Relaxed structures from a DFT study of these cases:
- a 2-atom Mo cluster on Si(100)-(2×1), with one F on each dimer atom
- a single Mo adatom on Si(100)-(2×1), with one F on each dimer atom
- a 3-atom Mo cluster on Si(100)-(2×1), with one F on each dimer atom

They can include metastable forms and reference structures, such as a clean host or a free molecule. Learned potentials proposed many of the starting structures, and made any amorphous part.

A slab (F8H16MoSi56, net moment 2 μB), relaxed in r2SCAN+rVV10 with the first 32 atoms held:
81
Lattice="10.8715 0 0 0 10.8715 0 0 0 28.9" pbc="T T F"
H 0.805 0.806 2.004
H 6.239 0.804 2
H 1.912 1.913 2.004
H 7.349 1.915 2
H 3.523 3.524 2.004
H 8.957 3.522 2
H 4.63 4.631 2.004
H 10.067 4.632 2
H 0.803 6.24 2
H 6.241 6.242 2.004
H 7.348 7.349 2.004
H 1.914 7.35 2
H 3.521 8.958 2
H 8.959 8.96 2.004
H 4.631 10.068 2
H 10.066 10.067 2.004
Si 0 0.001 2.927
Si 5.435 0.001 2.927
Si 2.717 2.718 2.927
Si 8.153 2.718 2.927
Si 0 5.436 2.927
Si 5.435 5.436 2.927
Si 2.717 8.154 2.927
Si 8.153 8.154 2.927
Si 4.076 1.36 4.286
Si 9.512 1.36 4.286
Si 1.358 4.077 4.286
Si 6.794 4.077 4.286
Si 4.076 6.795 4.286
Si 9.512 6.795 4.286
Si 1.358 9.513 4.286
Si 6.794 9.513 4.286
Si 8.136 0.008 5.638
Si 5.442 2.701 5.639
Si 10.856 2.733 5.633
Si 8.168 5.422 5.632
Si 2.71 5.453 5.638
Si 0.017 8.147 5.639
Si 5.418 8.171 5.657
Si 2.734 10.855 5.657
Si 1.349 1.369 6.943
Si 4.076 4.077 6.942
Si 6.804 6.786 6.943
Si 9.512 9.514 6.942
Si 6.74 1.305 7.049
Si 9.51 4.077 7.008
Si 1.41 6.847 7.05
Si 4.075 9.512 7.087
Si 10.838 0.034 8.274
Si 8.116 2.679 8.324
Si 2.685 2.751 8.274
Si 5.468 5.403 8.273
Si 0.038 5.473 8.329
Si 8.186 8.122 8.272
Si 2.737 8.173 8.511
Si 5.414 10.85 8.511
Si 9.487 1.318 9.741
Si 1.405 4.103 9.742
Si 6.755 4.053 9.739
Si 9.536 6.84 9.74
Si 3.986 1.442 9.75
Mo 9.509 4.081 9.8
Si 4.169 6.712 9.75
Si 6.878 9.421 9.75
Si 1.276 9.604 9.751
Si 2.108 0.61 10.923
Si 6.049 7.541 10.922
Si 0.371 2.35 10.978
Si 4.932 3.211 10.988
Si 3.228 4.943 10.989
Si 7.79 5.803 10.982
Si 10.378 8.662 10.989
Si 8.646 10.365 10.988
F 2.447 0.271 12.451
F 0.157 2.564 12.55
F 5.304 2.794 12.486
F 2.857 5.358 12.488
F 5.71 7.88 12.451
F 10.793 8.29 12.487
F 8.229 10.738 12.486
F 7.997 5.596 12.556

A slab (F8H16MoSi56), relaxed in PBEsol with the first 32 atoms held:
81
Lattice="10.8715 0 0 0 10.8715 0 0 0 28.9" pbc="T T F"
H 0.805 0.806 2.004
H 6.239 0.804 2
H 1.912 1.913 2.004
H 7.349 1.915 2
H 3.523 3.524 2.004
H 8.957 3.522 2
H 4.63 4.631 2.004
H 10.067 4.632 2
H 0.803 6.24 2
H 6.241 6.242 2.004
H 7.348 7.349 2.004
H 1.914 7.35 2
H 3.521 8.958 2
H 8.959 8.96 2.004
H 4.631 10.068 2
H 10.066 10.067 2.004
Si 0 0.001 2.927
Si 5.435 0.001 2.927
Si 2.717 2.718 2.927
Si 8.153 2.718 2.927
Si 0 5.436 2.927
Si 5.435 5.436 2.927
Si 2.717 8.154 2.927
Si 8.153 8.154 2.927
Si 4.076 1.36 4.286
Si 9.512 1.36 4.286
Si 1.358 4.077 4.286
Si 6.794 4.077 4.286
Si 4.076 6.795 4.286
Si 9.512 6.795 4.286
Si 1.358 9.513 4.286
Si 6.794 9.513 4.286
Si 8.142 0.004 5.63
Si 5.438 2.708 5.631
Si 10.86 2.729 5.643
Si 2.714 5.447 5.63
Si 8.164 5.426 5.642
Si 0.01 8.151 5.63
Si 5.417 8.172 5.649
Si 2.735 10.854 5.649
Si 1.356 1.362 6.939
Si 4.076 4.077 6.94
Si 6.796 6.793 6.939
Si 9.512 9.513 6.939
Si 6.746 1.311 7.017
Si 9.511 4.077 7.024
Si 1.406 6.843 7.017
Si 4.076 9.513 7.069
Si 10.846 0.028 8.266
Si 2.689 2.743 8.266
Si 8.098 2.665 8.325
Si 5.462 5.412 8.266
Si 0.053 5.491 8.325
Si 8.178 8.127 8.266
Si 2.732 8.169 8.481
Si 5.419 10.857 8.481
Si 9.484 1.318 9.704
Si 3.999 1.431 9.724
Si 6.752 4.05 9.704
Si 1.399 4.105 9.705
Mo 9.512 4.077 9.732
Si 4.153 6.724 9.724
Si 9.54 6.837 9.704
Si 6.865 9.436 9.724
Si 1.286 9.591 9.724
Si 2.131 0.587 10.882
Si 0.407 2.311 10.862
Si 4.925 3.208 10.942
Si 3.227 4.947 10.943
Si 7.745 5.844 10.862
Si 6.021 7.568 10.882
Si 10.381 8.665 10.943
Si 8.642 10.363 10.942
F 2.452 0.266 12.428
F 0.078 2.639 12.41
F 8.075 5.514 12.409
F 5.701 7.889 12.428
F 5.298 2.811 12.456
F 2.855 5.343 12.457
F 10.777 8.293 12.457
F 8.245 10.736 12.456

A slab (F8H16MoSi56), relaxed in rev-vdW-DF2 with the first 32 atoms held:
81
Lattice="10.8715 0 0 0 10.8715 0 0 0 28.9" pbc="T T F"
H 0.805 0.806 2.004
H 6.239 0.804 2
H 1.912 1.913 2.004
H 7.349 1.915 2
H 3.523 3.524 2.004
H 8.957 3.522 2
H 4.63 4.631 2.004
H 10.067 4.632 2
H 0.803 6.24 2
H 6.241 6.242 2.004
H 7.348 7.349 2.004
H 1.914 7.35 2
H 3.521 8.958 2
H 8.959 8.96 2.004
H 4.631 10.068 2
H 10.066 10.067 2.004
Si 0 0.001 2.927
Si 5.435 0.001 2.927
Si 2.717 2.718 2.927
Si 8.153 2.718 2.927
Si 0 5.436 2.927
Si 5.435 5.436 2.927
Si 2.717 8.154 2.927
Si 8.153 8.154 2.927
Si 4.076 1.36 4.286
Si 9.512 1.36 4.286
Si 1.358 4.077 4.286
Si 6.794 4.077 4.286
Si 4.076 6.795 4.286
Si 9.512 6.795 4.286
Si 1.358 9.513 4.286
Si 6.794 9.513 4.286
Si 8.143 0.004 5.644
Si 5.439 2.708 5.644
Si 2.713 5.447 5.644
Si 0.009 8.15 5.644
Si 10.861 2.728 5.659
Si 8.162 5.427 5.658
Si 5.417 8.172 5.662
Si 2.735 10.854 5.662
Si 6.753 1.319 7.044
Si 1.358 1.36 6.966
Si 4.076 4.077 6.964
Si 9.511 4.077 7.05
Si 1.398 6.835 7.044
Si 6.794 6.795 6.966
Si 9.512 9.513 6.964
Si 4.076 9.513 7.096
Si 10.853 0.019 8.301
Si 2.699 2.736 8.301
Si 5.453 5.419 8.301
Si 8.171 8.136 8.301
Si 8.101 2.667 8.382
Si 0.051 5.489 8.383
Si 2.727 8.165 8.515
Si 5.424 10.861 8.515
Si 9.496 1.305 9.756
Si 4.005 1.428 9.779
Si 1.413 4.093 9.757
Si 6.739 4.062 9.756
Mo 9.511 4.078 9.798
Si 4.147 6.727 9.779
Si 9.527 6.851 9.757
Si 6.862 9.442 9.779
Si 1.289 9.584 9.779
Si 0.418 2.299 10.933
Si 7.734 5.855 10.933
Si 2.153 0.565 10.959
Si 4.931 3.204 11.016
Si 3.222 4.95 11.016
Si 6 7.589 10.959
Si 10.385 8.659 11.016
Si 8.638 10.368 11.016
F 2.496 0.222 12.503
F 0.072 2.646 12.481
F 5.327 2.792 12.527
F 2.827 5.362 12.528
F 8.08 5.509 12.481
F 5.656 7.933 12.503
F 10.796 8.265 12.528
F 8.226 10.765 12.527

A slab (F8H16Mo2Si56), relaxed in r2SCAN+rVV10 with the first 32 atoms held:
82
Lattice="10.8715 0 0 0 10.8715 0 0 0 28.9" pbc="T T F"
H 0.805 0.806 2.004
H 6.239 0.804 2
H 1.912 1.913 2.004
H 7.349 1.915 2
H 3.523 3.524 2.004
H 8.957 3.522 2
H 4.63 4.631 2.004
H 10.067 4.632 2
H 0.803 6.24 2
H 6.241 6.242 2.004
H 7.348 7.349 2.004
H 1.914 7.35 2
H 3.521 8.958 2
H 8.959 8.96 2.004
H 4.631 10.068 2
H 10.066 10.067 2.004
Si 0 0.001 2.927
Si 5.435 0.001 2.927
Si 2.717 2.718 2.927
Si 8.153 2.718 2.927
Si 0 5.436 2.927
Si 5.435 5.436 2.927
Si 2.717 8.154 2.927
Si 8.153 8.154 2.927
Si 4.076 1.36 4.286
Si 9.512 1.36 4.286
Si 1.358 4.077 4.286
Si 6.794 4.077 4.286
Si 4.076 6.795 4.286
Si 9.512 6.795 4.286
Si 1.358 9.513 4.286
Si 6.794 9.513 4.286
Si 8.142 0.009 5.645
Si 5.417 2.716 5.634
Si 10.858 2.739 5.639
Si 8.163 5.439 5.634
Si 0.014 8.129 5.642
Si 2.759 10.845 5.632
Si 2.705 5.453 5.658
Si 5.416 8.169 5.657
Si 1.399 1.372 6.893
Si 9.519 9.497 6.943
Si 6.713 1.317 7.016
Si 4.071 4.081 6.98
Si 9.516 4.106 7.038
Si 6.801 6.799 6.956
Si 1.367 6.806 7.076
Si 4.072 9.505 7.088
Si 0.092 10.846 8.188
Si 2.676 2.724 8.294
Si 8.089 2.699 8.291
Si 5.49 5.404 8.295
Si 8.14 8.172 8.299
Si 10.858 5.47 8.479
Si 2.718 8.15 8.493
Si 5.424 10.861 8.497
Si 9.502 1.196 9.458
Si 4.004 1.428 9.74
Si 4.143 6.707 9.73
Si 1.31 3.964 9.784
Si 6.761 4.074 9.827
Si 9.463 6.899 9.795
Si 6.899 9.518 9.788
Si 1.292 9.588 9.751
Mo 9.521 3.562 10.197
Si 5.936 7.672 10.939
Si 2.242 0.485 10.974
Si 4.891 3.215 10.986
Si 3.161 4.935 10.959
Si 7.659 5.936 11.001
Si 10.305 8.793 10.981
Si 8.621 10.545 11.066
Si 0.651 2.237 11.537
Mo 9.105 2.049 11.931
F 2.821 5.431 12.438
F 2.75 10.831 12.403
F 5.267 2.795 12.483
F 5.548 8.009 12.455
F 10.759 8.376 12.459
F 7.96 5.681 12.552
F 1.493 2.903 12.75
F 8.458 2.729 13.536

A slab (F8H16Mo2Si56), relaxed in PBEsol with the first 32 atoms held:
82
Lattice="10.8715 0 0 0 10.8715 0 0 0 28.9" pbc="T T F"
H 0.805 0.806 2.004
H 6.239 0.804 2
H 1.912 1.913 2.004
H 7.349 1.915 2
H 3.523 3.524 2.004
H 8.957 3.522 2
H 4.63 4.631 2.004
H 10.067 4.632 2
H 0.803 6.24 2
H 6.241 6.242 2.004
H 7.348 7.349 2.004
H 1.914 7.35 2
H 3.521 8.958 2
H 8.959 8.96 2.004
H 4.631 10.068 2
H 10.066 10.067 2.004
Si 0 0.001 2.927
Si 5.435 0.001 2.927
Si 2.717 2.718 2.927
Si 8.153 2.718 2.927
Si 0 5.436 2.927
Si 5.435 5.436 2.927
Si 2.717 8.154 2.927
Si 8.153 8.154 2.927
Si 4.076 1.36 4.286
Si 9.512 1.36 4.286
Si 1.358 4.077 4.286
Si 6.794 4.077 4.286
Si 4.076 6.795 4.286
Si 9.512 6.795 4.286
Si 1.358 9.513 4.286
Si 6.794 9.513 4.286
Si 8.145 0.006 5.639
Si 5.405 2.732 5.627
Si 10.863 2.742 5.63
Si 8.157 5.44 5.631
Si 0.006 8.133 5.642
Si 2.761 10.842 5.617
Si 2.703 5.457 5.666
Si 5.413 8.165 5.661
Si 1.423 1.385 6.873
Si 6.687 1.307 6.977
Si 4.086 4.103 6.995
Si 9.515 4.104 7.015
Si 6.797 6.79 6.964
Si 9.532 9.517 6.954
Si 1.336 6.794 7.079
Si 4.044 9.495 7.077
Si 8.177 2.573 8.195
Si 0.188 10.81 8.176
Si 2.667 2.755 8.284
Si 5.534 5.378 8.35
Si 8.123 8.192 8.286
Si 5.379 0.013 8.45
Si 10.797 5.484 8.497
Si 2.701 8.127 8.484
Si 9.56 1.128 9.396
Si 4.001 1.459 9.72
Si 4.13 6.697 9.71
Si 6.831 9.537 9.72
Si 1.275 3.986 9.763
Si 9.391 6.917 9.818
Si 1.31 9.55 9.775
Si 6.766 4.136 10.002
Mo 9.216 3.562 10.115
Si 2.249 0.49 10.942
Si 3.117 4.951 10.941
Si 5.858 7.757 10.922
Si 4.841 3.242 11.017
Si 10.254 8.827 10.966
Si 8.531 10.573 10.962
Si 7.58 6.067 11.106
Si 0.657 2.268 11.397
Mo 9.124 2.021 11.789
F 2.745 0.001 12.397
F 2.746 5.473 12.415
F 5.42 8.169 12.415
F 5.131 2.785 12.533
F 10.67 8.442 12.474
F 1.407 2.876 12.714
F 7.962 5.907 12.662
F 8.695 2.671 13.475

A slab (F8H16Mo2Si56, net moment 2 μB), relaxed in rev-vdW-DF2 with the first 32 atoms held:
82
Lattice="10.8715 0 0 0 10.8715 0 0 0 28.9" pbc="T T F"
H 0.805 0.806 2.004
H 6.239 0.804 2
H 1.912 1.913 2.004
H 7.349 1.915 2
H 3.523 3.524 2.004
H 8.957 3.522 2
H 4.63 4.631 2.004
H 10.067 4.632 2
H 0.803 6.24 2
H 6.241 6.242 2.004
H 7.348 7.349 2.004
H 1.914 7.35 2
H 3.521 8.958 2
H 8.959 8.96 2.004
H 4.631 10.068 2
H 10.066 10.067 2.004
Si 0 0.001 2.927
Si 5.435 0.001 2.927
Si 2.717 2.718 2.927
Si 8.153 2.718 2.927
Si 0 5.436 2.927
Si 5.435 5.436 2.927
Si 2.717 8.154 2.927
Si 8.153 8.154 2.927
Si 4.076 1.36 4.286
Si 9.512 1.36 4.286
Si 1.358 4.077 4.286
Si 6.794 4.077 4.286
Si 4.076 6.795 4.286
Si 9.512 6.795 4.286
Si 1.358 9.513 4.286
Si 6.794 9.513 4.286
Si 5.417 2.717 5.647
Si 10.858 2.739 5.645
Si 8.161 5.441 5.64
Si 2.756 10.847 5.643
Si 8.144 0.008 5.655
Si 2.707 5.451 5.67
Si 0.014 8.129 5.653
Si 5.416 8.168 5.668
Si 1.395 1.373 6.915
Si 6.715 1.314 7.035
Si 4.07 4.079 7.007
Si 9.515 4.109 7.043
Si 6.803 6.799 6.977
Si 9.519 9.498 6.965
Si 1.363 6.8 7.094
Si 4.068 9.504 7.104
Si 0.089 10.848 8.223
Si 2.667 2.725 8.331
Si 8.109 2.692 8.309
Si 5.5 5.398 8.329
Si 8.141 8.171 8.329
Si 10.851 5.46 8.507
Si 2.714 8.146 8.515
Si 5.423 10.859 8.517
Si 9.498 1.181 9.528
Si 4.009 1.425 9.77
Si 1.283 3.95 9.835
Si 4.136 6.7 9.759
Si 9.464 6.892 9.833
Si 6.899 9.524 9.819
Si 1.287 9.576 9.79
Si 6.766 4.062 9.877
Mo 9.459 3.553 10.278
Si 2.262 0.465 11.015
Si 4.883 3.211 11.036
Si 3.143 4.936 11.003
Si 5.923 7.679 10.975
Si 10.296 8.787 11.034
Si 7.661 5.944 11.057
Si 8.596 10.547 11.151
Si 0.66 2.206 11.611
Mo 9.124 2.024 11.991
F 2.796 10.78 12.441
F 5.259 2.779 12.547
F 2.803 5.466 12.488
F 5.526 8.033 12.502
F 10.773 8.354 12.52
F 7.968 5.705 12.626
F 1.522 2.881 12.827
F 8.502 2.656 13.637

A slab (F8H16Mo3Si56), relaxed in r2SCAN+rVV10 with the first 32 atoms held:
83
Lattice="10.8715 0 0 0 10.8715 0 0 0 28.9" pbc="T T F"
H 0.805 0.806 2.004
H 6.239 0.804 2
H 1.912 1.913 2.004
H 7.349 1.915 2
H 3.523 3.524 2.004
H 8.957 3.522 2
H 4.63 4.631 2.004
H 10.067 4.632 2
H 0.803 6.24 2
H 6.241 6.242 2.004
H 7.348 7.349 2.004
H 1.914 7.35 2
H 3.521 8.958 2
H 8.959 8.96 2.004
H 4.631 10.068 2
H 10.066 10.067 2.004
Si 0 0.001 2.927
Si 5.435 0.001 2.927
Si 2.717 2.718 2.927
Si 8.153 2.718 2.927
Si 0 5.436 2.927
Si 5.435 5.436 2.927
Si 2.717 8.154 2.927
Si 8.153 8.154 2.927
Si 4.076 1.36 4.286
Si 9.512 1.36 4.286
Si 1.358 4.077 4.286
Si 6.794 4.077 4.286
Si 4.076 6.795 4.286
Si 9.512 6.795 4.286
Si 1.358 9.513 4.286
Si 6.794 9.513 4.286
Si 8.147 0.02 5.644
Si 5.458 2.704 5.647
Si 2.707 5.442 5.649
Si 8.144 5.426 5.635
Si 5.427 8.143 5.638
Si 0.009 8.156 5.638
Si 2.728 10.864 5.632
Si 10.864 2.732 5.659
Si 1.378 1.355 6.974
Si 4.085 4.068 6.962
Si 9.465 4.071 7.033
Si 1.359 6.813 7.03
Si 6.771 6.763 6.982
Si 4.07 9.498 7
Si 9.52 9.53 6.964
Si 6.822 1.375 7.058
Si 0.018 0.023 8.313
Si 2.749 2.712 8.303
Si 8.142 8.158 8.269
Si 5.42 5.385 8.351
Si 10.753 5.529 8.357
Si 2.731 8.161 8.409
Si 5.455 10.828 8.352
Si 8.174 2.714 8.495
Si 1.258 4.072 9.471
Si 4.132 1.287 9.725
Si 4.123 6.795 9.723
Si 1.306 9.514 9.716
Si 6.844 9.485 9.715
Si 9.623 1.345 9.789
Si 6.762 4.089 9.823
Si 9.418 6.872 9.774
Si 5.922 7.7 10.933
Si 8.643 10.41 10.921
Si 2.73 5.447 11.033
Si 7.617 5.958 10.994
Si 10.348 8.682 10.964
Si 2.394 0.176 11.078
Si 5.222 2.898 11.143
Mo 2.781 3.063 11.091
Si 0.207 2.596 11.21
F 1.687 6.468 11.718
F 10.012 3.631 11.872
Mo 4.296 0.946 12.314
F 5.504 8.13 12.423
F 8.222 10.777 12.427
F 7.968 5.661 12.525
F 10.681 8.382 12.498
Mo 1.996 1.866 12.92
F 5.097 0.21 13.809
F 1.882 2.378 14.716

A slab (F8H16Mo3Si56), relaxed in PBEsol with the first 32 atoms held:
83
Lattice="10.8715 0 0 0 10.8715 0 0 0 28.9" pbc="T T F"
H 0.805 0.806 2.004
H 6.239 0.804 2
H 1.912 1.913 2.004
H 7.349 1.915 2
H 3.523 3.524 2.004
H 8.957 3.522 2
H 4.63 4.631 2.004
H 10.067 4.632 2
H 0.803 6.24 2
H 6.241 6.242 2.004
H 7.348 7.349 2.004
H 1.914 7.35 2
H 3.521 8.958 2
H 8.959 8.96 2.004
H 4.631 10.068 2
H 10.066 10.067 2.004
Si 0 0.001 2.927
Si 5.435 0.001 2.927
Si 2.717 2.718 2.927
Si 8.153 2.718 2.927
Si 0 5.436 2.927
Si 5.435 5.436 2.927
Si 2.717 8.154 2.927
Si 8.153 8.154 2.927
Si 4.076 1.36 4.286
Si 9.512 1.36 4.286
Si 1.358 4.077 4.286
Si 6.794 4.077 4.286
Si 4.076 6.795 4.286
Si 9.512 6.795 4.286
Si 1.358 9.513 4.286
Si 6.794 9.513 4.286
Si 8.145 0.021 5.639
Si 5.461 2.703 5.644
Si 2.708 5.443 5.645
Si 8.144 5.426 5.631
Si 5.43 8.141 5.634
Si 0.008 8.156 5.635
Si 2.727 10.863 5.625
Si 10.864 2.732 5.657
Si 1.379 1.353 6.967
Si 4.083 4.066 6.953
Si 9.464 4.07 7.026
Si 1.362 6.816 7.024
Si 6.769 6.759 6.98
Si 4.07 9.498 6.988
Si 9.514 9.528 6.956
Si 6.829 1.38 7.055
Si 0.012 0.018 8.3
Si 2.75 2.707 8.29
Si 5.421 5.379 8.345
Si 10.747 5.538 8.34
Si 8.135 8.161 8.265
Si 5.457 10.828 8.334
Si 2.735 8.165 8.399
Si 8.184 2.713 8.494
Si 1.234 4.054 9.44
Si 4.14 1.287 9.712
Si 4.123 6.795 9.706
Si 1.306 9.518 9.7
Si 6.838 9.492 9.708
Si 9.638 1.346 9.785
Si 6.765 4.087 9.815
Si 9.419 6.876 9.76
Si 5.923 7.697 10.913
Si 10.348 8.689 10.944
Si 8.647 10.41 10.901
Si 2.362 0.218 11.047
Mo 2.773 3.052 11.04
Si 2.74 5.426 11.004
Si 7.615 5.964 10.972
Si 5.205 2.922 11.135
Si 0.245 2.561 11.209
F 1.716 6.446 11.737
F 10.043 3.552 11.939
Mo 4.289 0.955 12.285
F 5.505 8.107 12.419
F 8.239 10.773 12.422
F 7.961 5.668 12.515
F 10.678 8.387 12.49
Mo 2.056 1.885 12.926
F 5.101 0.231 13.776
F 2.017 2.457 14.7

A slab (F8H16Mo3Si56), relaxed in rev-vdW-DF2 with the first 32 atoms held:
83
Lattice="10.8715 0 0 0 10.8715 0 0 0 28.9" pbc="T T F"
H 0.805 0.806 2.004
H 6.239 0.804 2
H 1.912 1.913 2.004
H 7.349 1.915 2
H 3.523 3.524 2.004
H 8.957 3.522 2
H 4.63 4.631 2.004
H 10.067 4.632 2
H 0.803 6.24 2
H 6.241 6.242 2.004
H 7.348 7.349 2.004
H 1.914 7.35 2
H 3.521 8.958 2
H 8.959 8.96 2.004
H 4.631 10.068 2
H 10.066 10.067 2.004
Si 0 0.001 2.927
Si 5.435 0.001 2.927
Si 2.717 2.718 2.927
Si 8.153 2.718 2.927
Si 0 5.436 2.927
Si 5.435 5.436 2.927
Si 2.717 8.154 2.927
Si 8.153 8.154 2.927
Si 4.076 1.36 4.286
Si 9.512 1.36 4.286
Si 1.358 4.077 4.286
Si 6.794 4.077 4.286
Si 4.076 6.795 4.286
Si 9.512 6.795 4.286
Si 1.358 9.513 4.286
Si 6.794 9.513 4.286
Si 8.143 5.428 5.645
Si 5.429 8.141 5.649
Si 0.008 8.156 5.649
Si 2.727 10.864 5.64
Si 8.147 0.019 5.654
Si 5.46 2.703 5.657
Si 10.865 2.732 5.67
Si 2.708 5.442 5.658
Si 1.38 1.355 6.993
Si 4.085 4.067 6.978
Si 9.466 4.072 7.05
Si 1.357 6.811 7.047
Si 6.77 6.761 7.006
Si 4.07 9.499 7.015
Si 9.518 9.529 6.985
Si 6.824 1.376 7.076
Si 0.018 0.023 8.339
Si 2.752 2.713 8.33
Si 8.139 8.159 8.303
Si 5.419 5.379 8.383
Si 10.751 5.53 8.385
Si 2.731 8.161 8.429
Si 5.453 10.832 8.377
Si 8.18 2.714 8.521
Si 1.257 4.069 9.511
Si 1.301 9.508 9.746
Si 4.128 1.292 9.76
Si 9.631 1.349 9.827
Si 4.117 6.796 9.754
Si 9.417 6.87 9.816
Si 6.837 9.491 9.754
Si 6.764 4.08 9.862
Si 7.612 5.956 11.041
Si 5.913 7.702 10.974
Si 10.342 8.686 11.013
Si 8.637 10.42 10.963
Si 2.414 0.152 11.119
Si 2.735 5.454 11.094
Si 5.227 2.902 11.214
Mo 2.78 3.069 11.152
Si 0.222 2.581 11.268
F 1.684 6.494 11.781
F 10.01 3.606 11.959
Mo 4.31 0.928 12.376
F 5.48 8.131 12.479
F 8.213 10.802 12.482
F 7.959 5.658 12.59
F 10.674 8.397 12.567
Mo 2.049 1.861 12.996
F 5.126 0.222 13.889
F 1.988 2.419 14.792
